Relaxed structures: Immm K2PtS2(013) on R-3m GeSb2Te4(0001)

3 cells of K2PtS2(013) on 8 of GeSb2Te4(0001), with [13-1] along [41-50]; the film is strained by +4.2% and −3.7% in the plane and +0.5% along its normal. The learned potential PET-MAD placed the film on the substrate, for up to three pairs of terminations. DFT then relaxed up to 6 Å on each side of the interface, with the rest of the substrate held and the rest of the film rigid, and the same atoms of each slab alone.

The interface (16 Ge, 48 K, 24 Pt, 48 S, 32 Sb and 64 Te atoms), relaxed in r2SCAN+rVV10:
232
Lattice="-2.1299 11.0674 0 -10.6496 -3.6891 0 0 0 61.44" pbc="T T F"
Te -10.648 -1.229 6.596
Te -6.388 -1.229 6.596
Te -8.518 2.46 6.596
Te -4.258 2.46 6.596
Te -10.648 6.149 6.596
Te -6.388 6.149 6.596
Te -2.128 6.149 6.596
Te -4.258 9.838 6.596
Sb -8.514 -2.457 8.295
Sb -10.644 1.232 8.295
Sb -6.384 1.232 8.295
Sb -2.124 1.232 8.295
Sb -8.514 4.921 8.295
Sb -4.254 4.921 8.295
Sb -6.384 8.61 8.295
Sb -2.124 8.61 8.295
Te -10.648 -3.687 10.305
Te -8.518 0.002 10.305
Te -4.258 0.002 10.305
Te -10.648 3.692 10.305
Te -6.388 3.692 10.305
Te -2.129 3.692 10.305
Te -8.518 7.381 10.305
Te -4.258 7.381 10.305
Ge -10.65 -1.23 11.961
Ge -6.39 -1.23 11.961
Ge -8.52 2.459 11.961
Ge -4.26 2.459 11.961
Ge -10.65 6.149 11.961
Ge -6.39 6.149 11.961
Ge -2.13 6.149 11.961
Ge -4.26 9.838 11.961
Te -8.52 -2.459 13.65
Te -10.65 1.23 13.65
Te -6.39 1.23 13.65
Te -2.13 1.23 13.65
Te -8.52 4.919 13.65
Te -4.26 4.919 13.65
Te -6.39 8.608 13.65
Te -2.13 8.608 13.65
Sb -8.52 0 15.659
Sb -4.26 0 15.659
Sb 0 0 15.659
Sb -10.65 3.689 15.659
Sb -6.39 3.689 15.659
Sb -2.13 3.689 15.659
Sb -8.52 7.378 15.659
Sb -4.26 7.378 15.659
Te -10.65 -1.23 17.359
Te -6.39 -1.23 17.359
Te -8.52 2.459 17.359
Te -4.26 2.459 17.359
Te -10.65 6.149 17.359
Te -6.39 6.149 17.359
Te -2.13 6.149 17.359
Te -4.26 9.838 17.359
Te -8.52 -2.459 20.314
Te -10.65 1.23 20.314
Te -6.39 1.23 20.314
Te -2.13 1.23 20.314
Te -8.52 4.919 20.314
Te -4.26 4.919 20.314
Te -6.39 8.608 20.314
Te -2.13 8.608 20.314
Sb -8.52 0 22.014
Sb -4.26 0 22.014
Sb 0 0 22.014
Sb -10.65 3.689 22.014
Sb -6.39 3.689 22.014
Sb -2.13 3.689 22.014
Sb -8.52 7.378 22.014
Sb -4.26 7.378 22.014
Te -10.65 -1.23 24.023
Te -6.39 -1.23 24.023
Te -8.52 2.459 24.023
Te -4.26 2.459 24.023
Te -10.65 6.149 24.023
Te -6.39 6.149 24.023
Te -2.13 6.149 24.023
Te -4.26 9.838 24.023
Ge -8.52 -2.459 25.712
Ge -10.65 1.23 25.712
Ge -6.39 1.23 25.712
Ge -2.13 1.23 25.712
Ge -8.52 4.919 25.712
Ge -4.26 4.919 25.712
Ge -6.39 8.608 25.712
Ge -2.13 8.608 25.712
Te -8.522 0.001 27.39
Te -4.29 0.001 27.405
Te -0.02 -0.002 27.392
Te -10.636 3.723 27.385
Te -6.351 3.716 27.376
Te -2.096 3.679 27.395
Te -8.533 7.374 27.388
Te -4.261 7.383 27.382
Sb -4.212 9.861 29.333
Sb -10.665 -1.166 29.424
Sb -6.392 -1.167 29.389
Sb -8.608 2.414 29.362
Sb -4.309 2.477 29.409
Sb -10.571 6.124 29.382
Sb -6.368 6.084 29.404
Sb -2.195 6.065 29.407
Te -2.163 8.566 31.037
Te -2.121 1.226 31.086
Te -10.648 1.258 31.134
Te -6.409 1.261 31.065
Te -8.518 4.864 31.108
Te -6.418 8.636 31.072
Te -8.508 -2.46 31.18
Te -4.263 4.907 31.172
S -8.386 1.912 33.842
S -4.838 3.125 33.858
S -1.298 4.355 33.896
K -8.223 7.158 33.928
K -4.596 8.366 34.004
K -11.741 5.994 34.093
Pt -7.046 3.79 34.431
K -9.373 -0.868 34.488
K -5.821 0.335 34.507
Pt -10.594 2.559 34.456
Pt -3.498 5.02 34.465
K -2.299 1.615 34.616
S -5.724 5.681 35.048
S -9.264 4.446 35.06
S -2.152 6.904 35.087
S -10.514 7.788 36.375
S -6.971 9.009 36.365
S -3.417 10.235 36.379
K -8.374 2.131 37.007
K -4.845 3.373 37.02
K -1.276 4.596 37.039
Pt -10.598 -2.667 37.093
Pt -7.05 -1.432 37.089
Pt -3.502 -0.213 37.097
K -11.412 4.858 37.392
K -7.869 6.094 37.366
K -4.324 7.316 37.377
S -9.262 -0.811 37.798
S -5.708 0.418 37.798
S -2.16 1.64 37.82
S -10.525 2.515 39.38
S -6.975 3.745 39.38
S -3.425 4.974 39.38
K -10.53 7.973 39.788
K -6.98 9.203 39.788
K -3.43 10.433 39.788
Pt -9.202 4.403 40.005
Pt -5.652 5.632 40.005
Pt -2.102 6.862 40.005
K -7.875 0.837 40.222
K -4.325 2.067 40.222
K -0.776 3.296 40.222
S -11.429 5.063 40.63
S -7.88 6.293 40.63
S -4.33 7.523 40.63
S -10.577 -2.712 42.233
S -7.027 -1.483 42.233
S -3.477 -0.253 42.233
K -10.582 2.746 42.642
K -7.032 3.975 42.642
K -3.482 5.205 42.642
Pt -9.253 -0.825 42.858
Pt -5.704 0.405 42.858
Pt -2.154 1.635 42.858
K -10.057 6.677 43.075
K -6.507 7.906 43.075
K -2.957 9.136 43.075
S -7.931 1.065 43.483
S -4.381 2.295 43.483
S -0.831 3.525 43.483
S -9.208 4.357 45.086
S -5.659 5.587 45.086
S -2.109 6.816 45.086
K -10.634 -2.482 45.495
K -7.084 -1.252 45.495
K -3.534 -0.022 45.495
Pt -11.435 5.015 45.711
Pt -7.885 6.245 45.711
Pt -4.335 7.474 45.711
K -10.109 1.449 45.928
K -6.559 2.679 45.928
K -3.009 3.908 45.928
S -10.113 6.905 46.336
S -6.563 8.135 46.336
S -3.013 9.364 46.336
S -9.26 -0.871 47.939
S -5.71 0.359 47.939
S -2.16 1.589 47.939
K -9.265 4.588 48.348
K -5.715 5.817 48.348
K -2.166 7.047 48.348
Pt -7.937 1.017 48.565
Pt -4.387 2.247 48.565
Pt -0.837 3.476 48.565
K -12.29 7.289 48.782
K -8.74 8.518 48.782
K -5.191 9.748 48.782
S -10.165 1.677 49.19
S -6.615 2.907 49.19
S -3.065 4.137 49.19
S -11.43 5.002 50.755
S -7.88 6.231 50.755
S -4.33 7.461 50.755
K -9.292 -0.647 51.167
K -5.742 0.582 51.167
K -2.192 1.812 51.167
Pt -10.084 6.837 51.507
Pt -6.534 8.067 51.507
Pt -2.984 9.297 51.507
K -8.734 3.237 51.577
K -5.184 4.467 51.577
K -1.634 5.697 51.577
S -12.285 7.428 52.262
S -8.735 8.658 52.262
S -5.185 9.888 52.262
S -7.881 0.961 53.531
S -4.331 2.19 53.531
S -0.781 3.42 53.531
K -11.257 4.893 53.953
K -7.707 6.122 53.953
K -4.157 7.352 53.953
Pt -10.097 1.6 54.17
Pt -6.547 2.83 54.17
Pt -2.997 4.06 54.17
K -8.894 -1.734 54.377
K -5.345 -0.504 54.377
K -1.795 0.725 54.377
S -8.754 3.452 54.842
S -5.204 4.681 54.842
S -1.654 5.911 54.842

The strained slab of Immm K2PtS2(013) alone (48 K, 24 Pt and 48 S atoms), relaxed in r2SCAN+rVV10:
120
Lattice="-2.1299 11.0674 0 -10.6496 -3.6891 0 0 0 34.56" pbc="T T F"
S -8.366 1.964 6.737
S -4.816 3.193 6.737
S -1.267 4.423 6.736
K -11.735 5.831 7.106
K -8.186 7.061 7.107
K -4.636 8.291 7.106
Pt -10.569 2.576 7.43
Pt -7.019 3.806 7.431
Pt -3.47 5.036 7.43
K -9.41 -0.698 7.583
K -5.86 0.531 7.582
K -2.311 1.762 7.584
S -9.236 4.446 8.091
S -5.686 5.676 8.091
S -2.136 6.905 8.091
S -10.524 7.811 9.278
S -6.974 9.041 9.278
S -3.424 10.271 9.278
Pt -10.596 -2.665 10.047
Pt -7.046 -1.435 10.047
Pt -3.496 -0.206 10.047
K -8.378 2.148 9.967
K -4.828 3.378 9.967
K -1.278 4.607 9.966
K -11.381 4.843 10.379
K -7.83 6.072 10.379
K -4.28 7.302 10.379
S -9.247 -0.835 10.808
S -5.697 0.395 10.807
S -2.147 1.625 10.808
S -10.507 2.5 12.372
S -6.957 3.73 12.372
S -3.407 4.96 12.372
K -10.512 7.958 12.781
K -6.962 9.188 12.781
K -3.412 10.418 12.781
Pt -9.183 4.388 12.997
Pt -5.634 5.617 12.997
Pt -2.084 6.847 12.997
K -7.857 0.822 13.215
K -4.307 2.052 13.215
K -0.757 3.281 13.215
S -11.411 5.048 13.623
S -7.861 6.278 13.623
S -4.311 7.508 13.623
S -10.558 -2.727 15.225
S -7.008 -1.498 15.225
S -3.458 -0.268 15.225
K -10.563 2.731 15.634
K -7.014 3.96 15.634
K -3.464 5.19 15.634
Pt -9.235 -0.84 15.851
Pt -5.685 0.39 15.851
Pt -2.135 1.619 15.851
K -10.039 6.662 16.068
K -6.489 7.891 16.068
K -2.939 9.121 16.068
S -7.913 1.05 16.476
S -4.363 2.28 16.476
S -0.813 3.51 16.476
S -9.19 4.342 18.079
S -5.64 5.572 18.079
S -2.09 6.801 18.079
K -10.615 -2.497 18.488
K -7.065 -1.267 18.488
K -3.515 -0.037 18.488
Pt -11.417 5 18.704
Pt -7.867 6.23 18.704
Pt -4.317 7.459 18.704
K -10.09 1.434 18.921
K -6.54 2.664 18.921
K -2.99 3.893 18.921
S -10.094 6.89 19.329
S -6.545 8.12 19.329
S -2.995 9.35 19.329
S -9.242 -0.886 20.932
S -5.692 0.344 20.932
S -2.142 1.574 20.932
K -9.247 4.573 21.341
K -5.697 5.802 21.341
K -2.147 7.032 21.341
Pt -7.919 1.002 21.557
Pt -4.369 2.232 21.557
Pt -0.819 3.461 21.557
K -12.272 7.274 21.775
K -8.722 8.503 21.775
K -5.172 9.733 21.775
S -10.146 1.662 22.182
S -6.596 2.892 22.182
S -3.046 4.122 22.182
S -11.412 4.987 23.748
S -7.862 6.216 23.748
S -4.312 7.446 23.748
K -9.274 -0.662 24.16
K -5.724 0.567 24.16
K -2.174 1.797 24.16
Pt -10.065 6.822 24.499
Pt -6.516 8.052 24.499
Pt -2.966 9.282 24.499
K -8.716 3.222 24.57
K -5.166 4.452 24.57
K -1.616 5.682 24.57
S -12.266 7.413 25.255
S -8.716 8.643 25.255
S -5.167 9.873 25.255
S -7.862 0.946 26.523
S -4.312 2.175 26.523
S -0.762 3.405 26.523
K -11.239 4.878 26.946
K -7.689 6.107 26.946
K -4.139 7.337 26.946
Pt -10.078 1.585 27.163
Pt -6.528 2.815 27.163
Pt -2.978 4.045 27.163
K -8.876 -1.749 27.37
K -5.326 -0.519 27.37
K -1.776 0.71 27.37
S -8.735 3.437 27.835
S -5.185 4.666 27.835
S -1.636 5.896 27.835
